Relaxed structures from a DFT study of Sn on Rh's site at the intrinsic stacking fault on (111) in Rh (Fm-3m)

They can include metastable forms and reference structures, such as a clean host or a free molecule. Learned potentials proposed many of the starting structures, and made any amorphous part.

A guest at one site (Rh131Sn), relaxed in r2SCAN:
132
Lattice="8.0634 -4.6554 0 0 9.3109 0 0 0 24.1441" pbc="T T T"
Rh 5.375 -3.103 2.186
Rh 1.344 -0.776 2.188
Rh 4.033 -0.777 2.19
Rh 6.718 -0.776 2.186
Rh 0 1.552 2.188
Rh 2.688 1.552 2.188
Rh 5.377 1.553 2.186
Rh 1.344 3.882 2.19
Rh 4.033 3.88 2.186
Rh 6.718 3.879 2.19
Rh 0 6.206 2.186
Rh 2.687 6.206 2.186
Rh 6.72 -3.88 4.375
Rh 2.688 -1.551 4.375
Rh 5.377 -1.553 4.381
Rh 1.344 0.776 4.384
Rh 4.031 0.775 4.375
Rh 6.72 0.776 4.378
Rh 0.001 3.104 4.375
Rh 2.687 3.104 4.375
Rh 5.374 3.103 4.381
Rh 1.344 5.433 4.381
Rh 4.032 5.431 4.378
Rh -0.001 7.76 4.375
Rh 6.707 -2.321 6.557
Rh 2.689 -0.001 6.573
Rh 5.373 0.003 6.575
Rh 8.062 -0.004 6.575
Rh 1.344 2.329 6.573
Rh 4.044 2.335 6.557
Rh 6.724 2.328 6.575
Rh 2.689 4.652 6.575
Rh 5.378 4.659 6.575
Rh 8.063 4.655 6.573
Rh 1.344 6.969 6.557
Rh 4.028 6.984 6.575
Rh 8.046 -3.094 8.741
Rh 2.705 1.562 8.741
Rh 1.344 8.515 8.741
Rh 5.373 -3.101 8.765
Rh 4.03 -0.775 8.767
Rh 6.716 -0.775 8.765
Rh 5.378 1.555 8.765
Rh 1.344 3.878 8.767
Rh 4.036 3.88 8.765
Rh 6.721 3.881 8.767
Rh 0.001 6.204 8.765
Rh 2.686 6.204 8.765
Rh 5.381 -1.555 10.967
Rh 8.052 -1.514 10.964
Sn 1.344 0.776 10.984
Rh 4.07 0.767 10.964
Rh 6.72 0.776 10.965
Rh 2.7 3.141 10.964
Rh 5.37 3.1 10.967
Rh 8.037 3.075 10.964
Rh 1.344 5.438 10.967
Rh 4.032 5.431 10.965
Rh 6.681 5.423 10.964
Rh 2.715 7.73 10.964
Rh 8.033 -3.086 13.206
Rh 4.033 -0.777 13.187
Rh 6.719 -0.773 13.185
Rh 2.718 1.569 13.206
Rh 5.378 1.551 13.185
Rh 8.061 1.55 13.185
Rh 1.344 3.882 13.187
Rh 4.032 3.882 13.185
Rh 6.718 3.879 13.187
Rh 2.69 6.206 13.185
Rh 5.373 6.206 13.185
Rh 1.344 8.5 13.206
Rh 2.692 -1.552 15.382
Rh 5.377 -1.552 15.376
Rh 1.344 0.776 15.37
Rh 4.034 0.772 15.382
Rh 6.72 0.776 15.378
Rh 0.002 3.107 15.382
Rh 2.685 3.107 15.382
Rh 5.375 3.103 15.376
Rh 8.059 3.104 15.382
Rh 1.344 5.433 15.376
Rh 4.032 5.431 15.378
Rh 6.717 5.427 15.382
Rh 4.032 -2.327 17.566
Rh 6.718 -2.327 17.567
Rh 0.001 0.001 17.564
Rh 2.687 0.001 17.564
Rh 5.376 -0.001 17.566
Rh 1.344 2.326 17.564
Rh 4.033 2.329 17.567
Rh 6.719 2.328 17.566
Rh 0 4.656 17.566
Rh 2.687 4.656 17.566
Rh 5.376 4.655 17.566
Rh 1.344 6.981 17.567
Rh 5.375 -3.104 19.759
Rh 1.344 -0.775 19.76
Rh 4.032 -0.776 19.759
Rh 6.72 -0.776 19.759
Rh 0 1.552 19.76
Rh 2.687 1.552 19.76
Rh 5.376 1.551 19.759
Rh 1.344 3.88 19.759
Rh 4.032 3.88 19.759
Rh 6.719 3.879 19.759
Rh 0 6.207 19.759
Rh 2.688 6.207 19.759
Rh 6.719 -3.88 21.95
Rh 2.688 -1.552 21.95
Rh 5.375 -1.551 21.95
Rh 1.344 0.776 21.95
Rh 4.032 0.776 21.95
Rh 6.72 0.776 21.95
Rh 0 3.104 21.95
Rh 2.688 3.104 21.95
Rh 5.376 3.104 21.95
Rh 1.344 5.43 21.95
Rh 4.032 5.431 21.95
Rh 0 7.759 21.95
Rh 4.032 -2.327 24.141
Rh 6.719 -2.328 24.14
Rh 0.001 0 24.14
Rh 2.687 0 24.14
Rh 5.375 0 24.141
Rh 1.344 2.327 24.14
Rh 4.032 2.328 24.14
Rh 6.719 2.328 24.141
Rh 0.001 4.655 24.141
Rh 2.687 4.655 24.141
Rh 5.376 4.655 24.141
Rh 1.344 6.983 24.14

A guest at one site (Rh131Sn), relaxed in r2SCAN:
132
Lattice="8.0634 -4.6554 0 0 9.3109 0 0 0 24.1441" pbc="T T T"
Rh 5.376 -3.104 2.185
Rh 1.343 -0.776 2.181
Rh 4.033 -0.776 2.181
Rh 6.721 -0.777 2.188
Rh -0.001 1.551 2.181
Rh 2.688 1.552 2.185
Rh 5.376 1.551 2.181
Rh 1.344 3.881 2.181
Rh 4.031 3.881 2.181
Rh 6.718 3.879 2.188
Rh 0 6.207 2.185
Rh 2.688 6.209 2.188
Rh 6.723 -3.876 4.38
Rh 5.371 -1.551 4.38
Rh 8.053 -1.546 4.36
Rh 1.344 0.776 4.372
Rh 4.032 0.776 4.372
Rh 6.717 0.779 4.38
Rh 2.688 3.104 4.372
Rh 5.386 3.11 4.36
Rh 1.342 5.427 4.38
Rh 4.033 5.427 4.38
Rh 2.688 7.747 4.36
Rh 0.005 7.76 4.38
Rh 2.688 -0.026 6.541
Rh 1.322 2.34 6.541
Rh 4.054 2.34 6.541
Rh 6.714 -2.323 6.576
Rh 0.003 0.002 6.58
Rh 5.373 0.002 6.58
Rh 8.057 0.002 6.576
Rh 6.725 2.332 6.576
Rh 2.688 4.652 6.58
Rh 5.382 4.658 6.576
Rh 1.345 6.977 6.576
Rh 4.031 6.977 6.576
Rh 5.376 -3.104 8.774
Rh 8.03 -3.103 8.776
Rh 4.048 -0.805 8.776
Rh 6.72 -0.776 8.777
Sn 2.688 1.552 8.777
Rh 5.409 1.553 8.776
Rh 1.327 3.908 8.776
Rh 4.049 3.908 8.776
Rh 6.719 3.879 8.777
Rh 0 6.207 8.774
Rh 2.688 6.208 8.777
Rh 1.328 8.506 8.776
Rh 2.688 -1.551 10.974
Rh 5.377 -1.554 10.972
Rh 1.32 0.762 11.005
Rh 4.056 0.762 11.005
Rh 6.722 0.775 10.972
Rh 0.001 3.103 10.974
Rh 2.688 3.131 11.005
Rh 5.375 3.103 10.974
Rh 8.062 3.102 10.972
Rh 1.343 5.434 10.972
Rh 4.032 5.434 10.972
Rh 6.717 5.431 10.972
Rh 5.376 -3.104 13.185
Rh 8.059 -3.1 13.192
Rh 4.031 -0.782 13.192
Rh 6.718 -0.775 13.185
Rh 2.688 1.552 13.183
Rh 5.38 1.555 13.192
Rh 1.339 3.882 13.192
Rh 4.037 3.882 13.192
Rh 6.721 3.88 13.185
Rh 0 6.207 13.185
Rh 2.688 6.206 13.185
Rh 1.344 8.529 13.192
Rh 6.719 -3.879 15.372
Rh 5.375 -1.552 15.372
Rh 8.063 -1.551 15.379
Rh 1.344 0.776 15.374
Rh 4.031 0.776 15.374
Rh 6.72 0.777 15.372
Rh 2.688 3.103 15.374
Rh 5.377 3.104 15.379
Rh 1.343 5.431 15.372
Rh 4.032 5.431 15.372
Rh 0.001 7.759 15.372
Rh 2.688 7.758 15.379
Rh 4.032 -2.327 17.562
Rh 6.72 -2.328 17.562
Rh 0 0 17.561
Rh 2.688 0 17.563
Rh 5.376 0 17.561
Rh 1.344 2.328 17.563
Rh 4.031 2.328 17.563
Rh 6.719 2.327 17.562
Rh 0.001 4.655 17.562
Rh 2.688 4.655 17.561
Rh 5.375 4.655 17.562
Rh 1.344 6.984 17.562
Rh 5.376 -3.104 19.756
Rh 1.344 -0.776 19.756
Rh 4.032 -0.776 19.756
Rh 6.719 -0.776 19.757
Rh 0 1.552 19.756
Rh 2.688 1.552 19.756
Rh 5.376 1.552 19.756
Rh 1.343 3.88 19.756
Rh 4.032 3.88 19.756
Rh 6.72 3.88 19.757
Rh 0 6.207 19.756
Rh 2.688 6.207 19.757
Rh 6.72 -3.879 21.947
Rh 2.688 -1.552 21.947
Rh 5.375 -1.551 21.947
Rh 1.344 0.776 21.945
Rh 4.031 0.776 21.945
Rh 6.719 0.776 21.947
Rh 0 3.104 21.947
Rh 2.688 3.103 21.945
Rh 5.376 3.104 21.947
Rh 1.344 5.431 21.947
Rh 4.031 5.431 21.947
Rh 0 7.76 21.947
Rh 4.031 -2.328 24.137
Rh 6.719 -2.327 24.137
Rh 2.688 0 24.137
Rh 5.377 -0.001 24.139
Rh 1.344 2.328 24.137
Rh 4.031 2.328 24.137
Rh 6.72 2.328 24.137
Rh -0.001 4.655 24.137
Rh 2.688 4.657 24.139
Rh 5.376 4.655 24.137
Rh 8.062 4.655 24.139
Rh 1.344 6.982 24.137

A guest at one site (Rh131Sn), relaxed in r2SCAN:
132
Lattice="8.0634 -4.6554 0 0 9.3109 0 0 0 24.1441" pbc="T T T"
Rh 5.365 -3.098 2.167
Rh 1.345 -0.776 2.178
Rh 4.029 -0.772 2.186
Rh 6.717 -0.78 2.186
Rh 0 1.553 2.178
Rh 2.698 1.558 2.167
Rh 5.381 1.552 2.186
Rh 1.346 3.875 2.186
Rh 4.034 3.884 2.186
Rh 6.719 3.879 2.178
Rh 0 6.195 2.167
Rh 2.683 6.207 2.186
Rh 6.699 -3.868 4.344
Rh 1.364 0.788 4.344
Rh 0 7.736 4.344
Rh 2.685 -1.55 4.382
Rh 5.37 -1.55 4.379
Rh 4.036 0.78 4.379
Rh 6.721 0.77 4.379
Rh 0 3.101 4.382
Rh 2.694 3.105 4.379
Rh 5.378 3.105 4.382
Rh 1.342 5.426 4.379
Rh 4.028 5.436 4.379
Rh 4.031 -2.327 6.584
Rh 6.701 -2.297 6.584
Sn 0 0 6.579
Rh 2.724 0 6.584
Rh 5.376 0 6.584
Rh 4.032 2.328 6.584
Rh 6.702 2.297 6.584
Rh 1.362 2.359 6.584
Rh 0 4.655 6.584
Rh 2.688 4.655 6.584
Rh 5.34 4.656 6.584
Rh 1.362 6.952 6.584
Rh 5.377 -3.105 8.779
Rh 1.36 -0.785 8.819
Rh 4.036 -0.781 8.782
Rh 6.722 -0.77 8.782
Rh 0 1.571 8.819
Rh 2.686 1.551 8.779
Rh 5.369 1.551 8.782
Rh 1.342 3.886 8.782
Rh 4.028 3.874 8.782
Rh 6.703 3.87 8.819
Rh 0 6.209 8.779
Rh 2.694 6.206 8.782
Rh 6.717 -3.878 10.982
Rh 2.698 -1.558 10.993
Rh 5.38 -1.551 10.971
Rh 1.346 0.777 10.982
Rh 4.03 0.772 10.971
Rh 6.717 0.78 10.971
Rh 0 3.116 10.993
Rh 2.683 3.104 10.971
Rh 5.365 3.097 10.993
Rh 1.347 5.435 10.971
Rh 4.034 5.427 10.971
Rh 0 7.756 10.982
Rh 5.373 -3.102 13.185
Rh 1.345 -0.777 13.185
Rh 4.032 -0.776 13.184
Rh 6.72 -0.776 13.184
Rh 0 1.553 13.185
Rh 2.691 1.554 13.185
Rh 5.376 1.552 13.184
Rh 1.344 3.879 13.184
Rh 4.032 3.88 13.184
Rh 6.718 3.879 13.185
Rh 0 6.204 13.185
Rh 2.688 6.207 13.184
Rh 6.719 -3.879 15.369
Rh 2.689 -1.553 15.371
Rh 5.377 -1.552 15.37
Rh 1.344 0.776 15.369
Rh 4.031 0.775 15.37
Rh 6.719 0.777 15.37
Rh 0 3.105 15.371
Rh 2.687 3.104 15.37
Rh 5.374 3.103 15.371
Rh 1.345 5.432 15.37
Rh 4.032 5.43 15.37
Rh 0 7.759 15.369
Rh 4.031 -2.327 17.56
Rh 6.719 -2.328 17.559
Rh 0 0 17.557
Rh 2.687 0 17.559
Rh 5.376 0 17.558
Rh 1.344 2.327 17.559
Rh 4.032 2.328 17.56
Rh 6.72 2.328 17.559
Rh 0 4.655 17.56
Rh 2.688 4.655 17.558
Rh 5.376 4.656 17.559
Rh 1.343 6.983 17.559
Rh 5.376 -3.104 19.753
Rh 1.344 -0.776 19.751
Rh 4.032 -0.776 19.753
Rh 6.72 -0.776 19.753
Rh 0 1.552 19.751
Rh 2.688 1.552 19.753
Rh 5.376 1.552 19.753
Rh 1.344 3.879 19.753
Rh 4.032 3.879 19.753
Rh 6.72 3.88 19.751
Rh 0 6.207 19.753
Rh 2.688 6.207 19.753
Rh 6.72 -3.88 21.943
Rh 2.688 -1.552 21.945
Rh 5.374 -1.551 21.943
Rh 1.344 0.776 21.943
Rh 4.033 0.777 21.943
Rh 6.72 0.775 21.943
Rh 0 3.104 21.945
Rh 2.689 3.104 21.943
Rh 5.375 3.104 21.945
Rh 1.344 5.43 21.943
Rh 4.031 5.432 21.943
Rh 0 7.759 21.943
Rh 4.033 -2.329 24.138
Rh 6.72 -2.327 24.131
Rh 0 0 24.136
Rh 2.688 -0.001 24.131
Rh 5.376 0 24.135
Rh 1.344 2.328 24.131
Rh 4.03 2.327 24.138
Rh 6.719 2.328 24.131
Rh 0 4.657 24.138
Rh 2.688 4.655 24.135
Rh 5.375 4.655 24.131
Rh 1.345 6.983 24.131

A guest at one site (Rh131Sn), relaxed in r2SCAN:
132
Lattice="8.0634 -4.6554 0 0 9.3109 0 0 0 24.1441" pbc="T T T"
Rh 5.376 -3.104 2.192
Rh 8.028 -3.104 2.192
Rh 4.049 -0.806 2.192
Rh 6.72 -0.776 2.192
Sn 2.688 1.552 2.194
Rh 5.411 1.552 2.192
Rh 1.326 3.91 2.192
Rh 4.049 3.91 2.192
Rh 6.719 3.879 2.192
Rh 0 6.207 2.192
Rh 2.688 6.208 2.192
Rh 1.326 8.504 2.192
Rh 5.382 -1.554 4.394
Rh 2.688 -1.549 4.391
Rh 1.324 0.764 4.43
Rh 4.052 0.764 4.43
Rh 6.724 0.771 4.394
Rh 0.003 3.102 4.391
Rh 2.688 3.127 4.43
Rh 5.373 3.102 4.391
Rh 8.057 3.102 4.394
Rh 1.346 5.438 4.394
Rh 4.03 5.438 4.394
Rh 6.715 5.426 4.394
Rh 4.034 -2.322 6.591
Rh 6.723 -2.333 6.591
Rh 2.688 -0.001 6.598
Rh 5.386 -0.006 6.611
Rh 1.343 2.328 6.598
Rh 4.032 2.328 6.598
Rh 6.716 2.323 6.591
Rh 8.053 4.649 6.611
Rh 0.006 4.655 6.591
Rh 2.688 4.667 6.611
Rh 5.37 4.655 6.591
Rh 1.341 6.989 6.591
Rh 5.376 -3.104 8.783
Rh 1.345 -0.777 8.788
Rh 4.031 -0.777 8.788
Rh 6.719 -0.776 8.781
Rh -0.001 1.553 8.788
Rh 2.688 1.552 8.782
Rh 5.376 1.553 8.788
Rh 1.343 3.88 8.788
Rh 4.033 3.88 8.788
Rh 6.72 3.88 8.781
Rh 0 6.207 8.783
Rh 2.688 6.207 8.781
Rh 6.719 -3.88 10.972
Rh 2.688 -1.552 10.968
Rh 5.376 -1.552 10.972
Rh 1.344 0.776 10.97
Rh 4.032 0.776 10.97
Rh 6.72 0.776 10.972
Rh 0 3.103 10.968
Rh 2.688 3.104 10.97
Rh 5.375 3.103 10.968
Rh 1.344 5.432 10.972
Rh 4.032 5.432 10.972
Rh -0.001 7.759 10.972
Rh 5.376 -3.104 13.176
Rh 1.343 -0.776 13.177
Rh 4.032 -0.776 13.177
Rh 6.719 -0.776 13.178
Rh 0 1.551 13.177
Rh 2.688 1.552 13.173
Rh 5.376 1.551 13.177
Rh 1.344 3.88 13.177
Rh 4.031 3.88 13.177
Rh 6.72 3.88 13.178
Rh 0 6.207 13.176
Rh 2.688 6.207 13.178
Rh 6.719 -3.88 15.364
Rh 2.688 -1.552 15.363
Rh 5.376 -1.552 15.364
Rh 1.344 0.776 15.361
Rh 4.031 0.776 15.361
Rh 6.72 0.776 15.364
Rh 0 3.104 15.363
Rh 2.688 3.103 15.361
Rh 5.376 3.104 15.363
Rh 1.344 5.432 15.364
Rh 4.032 5.432 15.364
Rh 0 7.759 15.364
Rh 6.719 -2.327 17.551
Rh 0 0 17.554
Rh 2.688 0 17.551
Rh 5.375 0 17.554
Rh 8.063 0 17.551
Rh 1.344 2.328 17.551
Rh 4.032 2.328 17.551
Rh 6.72 2.328 17.551
Rh 2.688 4.655 17.554
Rh 5.377 4.655 17.551
Rh 1.344 6.982 17.551
Rh 4.031 6.982 17.551
Rh 5.376 -3.104 19.746
Rh 1.343 -0.776 19.742
Rh 4.032 -0.776 19.742
Rh 6.721 -0.776 19.75
Rh -0.001 1.551 19.742
Rh 2.688 1.552 19.747
Rh 5.376 1.551 19.742
Rh 1.344 3.88 19.742
Rh 4.032 3.88 19.742
Rh 6.719 3.879 19.75
Rh 0 6.207 19.746
Rh 2.688 6.208 19.75
Rh 6.723 -3.875 21.942
Rh 5.37 -1.551 21.942
Rh 8.052 -1.545 21.922
Rh 1.344 0.776 21.934
Rh 4.032 0.776 21.934
Rh 6.716 0.78 21.942
Rh 2.688 3.103 21.934
Rh 5.387 3.11 21.922
Rh 1.342 5.426 21.942
Rh 4.034 5.426 21.942
Rh 2.688 7.746 21.922
Rh 0.006 7.76 21.942
Rh 6.715 -2.323 24.135
Rh 0.003 0.002 24.138
Rh 2.688 -0.022 24.101
Rh 5.373 0.002 24.138
Rh 8.057 0.001 24.135
Rh 1.325 2.339 24.101
Rh 4.051 2.339 24.101
Rh 6.724 2.332 24.135
Rh 2.688 4.652 24.138
Rh 5.382 4.657 24.135
Rh 1.346 6.977 24.135
Rh 4.03 6.977 24.135

A guest at one site (Rh131Sn), relaxed in r2SCAN:
132
Lattice="8.0634 -4.6554 0 0 9.3109 0 0 0 24.1441" pbc="T T T"
Rh 4.032 -2.328 -0.002
Rh 6.701 -2.296 -0.002
Sn 0 0 -0.002
Rh 2.724 0 -0.002
Rh 5.376 0 -0.002
Rh 4.032 2.328 -0.002
Rh 6.701 2.296 -0.002
Rh 1.362 2.359 -0.002
Rh 0 4.655 -0.002
Rh 2.688 4.655 -0.002
Rh 5.339 4.655 -0.002
Rh 1.362 6.952 -0.002
Rh 5.379 -3.105 2.196
Rh 1.363 -0.787 2.235
Rh 4.036 -0.781 2.2
Rh 6.722 -0.77 2.2
Rh 0 1.574 2.235
Rh 2.685 1.55 2.196
Rh 5.37 1.551 2.2
Rh 1.342 3.885 2.2
Rh 4.028 3.875 2.2
Rh 6.701 3.869 2.235
Rh 0 6.211 2.196
Rh 2.694 6.206 2.2
Rh 6.719 -3.879 4.401
Rh 2.7 -1.559 4.413
Rh 5.381 -1.553 4.393
Rh 1.344 0.776 4.401
Rh 4.028 0.771 4.393
Rh 6.717 0.781 4.393
Rh 0 3.118 4.413
Rh 2.682 3.103 4.393
Rh 5.363 3.097 4.413
Rh 1.346 5.437 4.393
Rh 4.035 5.427 4.393
Rh 0 7.758 4.401
Rh 4.03 -2.327 6.588
Rh 6.719 -2.328 6.596
Rh 0 0 6.59
Rh 2.688 0 6.596
Rh 5.376 0 6.592
Rh 1.344 2.328 6.596
Rh 4.033 2.329 6.588
Rh 6.72 2.327 6.596
Rh 0 4.654 6.588
Rh 2.688 4.655 6.592
Rh 5.375 4.656 6.596
Rh 1.344 6.983 6.596
Rh 5.374 -3.103 8.779
Rh 1.343 -0.776 8.782
Rh 4.033 -0.776 8.782
Rh 6.72 -0.775 8.782
Rh 0 1.551 8.782
Rh 2.69 1.553 8.779
Rh 5.375 1.551 8.782
Rh 1.344 3.881 8.782
Rh 4.031 3.879 8.782
Rh 6.72 3.88 8.782
Rh 0 6.205 8.779
Rh 2.689 6.207 8.782
Rh 6.72 -3.88 10.968
Rh 2.687 -1.552 10.967
Rh 5.376 -1.552 10.967
Rh 1.343 0.775 10.968
Rh 4.031 0.776 10.967
Rh 6.72 0.776 10.967
Rh 0 3.103 10.967
Rh 2.688 3.103 10.967
Rh 5.376 3.104 10.967
Rh 1.343 5.432 10.967
Rh 4.032 5.432 10.967
Rh 0 7.76 10.968
Rh 5.376 -3.104 13.173
Rh 1.343 -0.775 13.173
Rh 4.031 -0.776 13.174
Rh 6.72 -0.776 13.174
Rh 0 1.551 13.173
Rh 2.687 1.552 13.173
Rh 5.376 1.552 13.174
Rh 1.343 3.879 13.174
Rh 4.032 3.879 13.174
Rh 6.72 3.88 13.173
Rh 0 6.208 13.173
Rh 2.688 6.208 13.174
Rh 6.72 -3.88 15.359
Rh 2.69 -1.553 15.362
Rh 5.375 -1.551 15.359
Rh 1.343 0.776 15.359
Rh 4.033 0.776 15.359
Rh 6.72 0.775 15.359
Rh 0 3.106 15.362
Rh 2.689 3.104 15.359
Rh 5.374 3.103 15.362
Rh 1.344 5.43 15.359
Rh 4.031 5.432 15.359
Rh 0 7.76 15.359
Rh 6.72 -2.327 17.545
Rh 2.688 0 17.545
Rh 5.376 0 17.549
Rh 1.344 2.328 17.545
Rh 6.719 2.328 17.545
Rh 2.688 4.655 17.549
Rh 5.375 4.655 17.545
Rh 1.344 6.983 17.545
Rh 4.033 -2.329 17.553
Rh 0 0 17.551
Rh 4.03 2.327 17.553
Rh 0 4.657 17.553
Rh 5.363 -3.097 19.728
Rh 1.344 -0.776 19.739
Rh 4.028 -0.771 19.747
Rh 6.717 -0.781 19.747
Rh 0 1.552 19.739
Rh 2.7 1.559 19.728
Rh 5.381 1.553 19.747
Rh 1.346 3.874 19.747
Rh 4.035 3.884 19.747
Rh 6.719 3.879 19.739
Rh 0 6.193 19.728
Rh 2.682 6.208 19.747
Rh 6.701 -3.869 21.905
Rh 2.685 -1.55 21.945
Rh 5.37 -1.551 21.941
Rh 1.363 0.787 21.905
Rh 4.036 0.781 21.941
Rh 6.722 0.77 21.941
Rh 0 3.1 21.945
Rh 2.694 3.105 21.941
Rh 5.379 3.105 21.945
Rh 1.342 5.426 21.941
Rh 4.028 5.436 21.941
Rh 0 7.737 21.905
